Relaxed crystal structures

AgAuAl2Te4 (I-4), relaxed in r2SCAN:
{"group": "I-4", "cell": {"a": 6.321, "c": 12.15}, "sites": [["Ag", "2a", 0, 0, 0], ["Au", "2c", 0, 0.5, 0.25], ["Al", "2b", 0, 0, 0.5], ["Al", "2d", 0, 0.5, 0.75], ["Te", "8g", 0.2677, 0.2521, 0.1259]]}

CdAlSbTe (P3m1), relaxed in r2SCAN:
{"group": "P3m1", "cell": {"a": 4.454, "c": 7.452}, "sites": [["Al", "1b", "1/3", "2/3", 0], ["Te", "1b", "1/3", "2/3", 0.3574], ["Cd", "1c", "2/3", "1/3", 0.5169], ["Sb", "1c", "2/3", "1/3", 0.8906]]}

CdAlSbTe (Pmm2), relaxed in r2SCAN:
{"group": "Pmm2", "cell": {"a": 4.457, "b": 13.604, "c": 6.35}, "sites": [["Al", "1a", 0, 0, 0], ["Sb", "1c", 0.5, 0, 0.2434], ["Al", "2h", 0.5, 0.1543, 0.5117], ["Sb", "2g", 0, 0.1561, 0.7467], ["Cd", "2g", 0, 0.3159, 0.0154], ["Te", "2h", 0.5, 0.3231, 0.295], ["Cd", "1d", 0.5, 0.5, 0.5409], ["Te", "1b", 0, 0.5, 0.807]]}
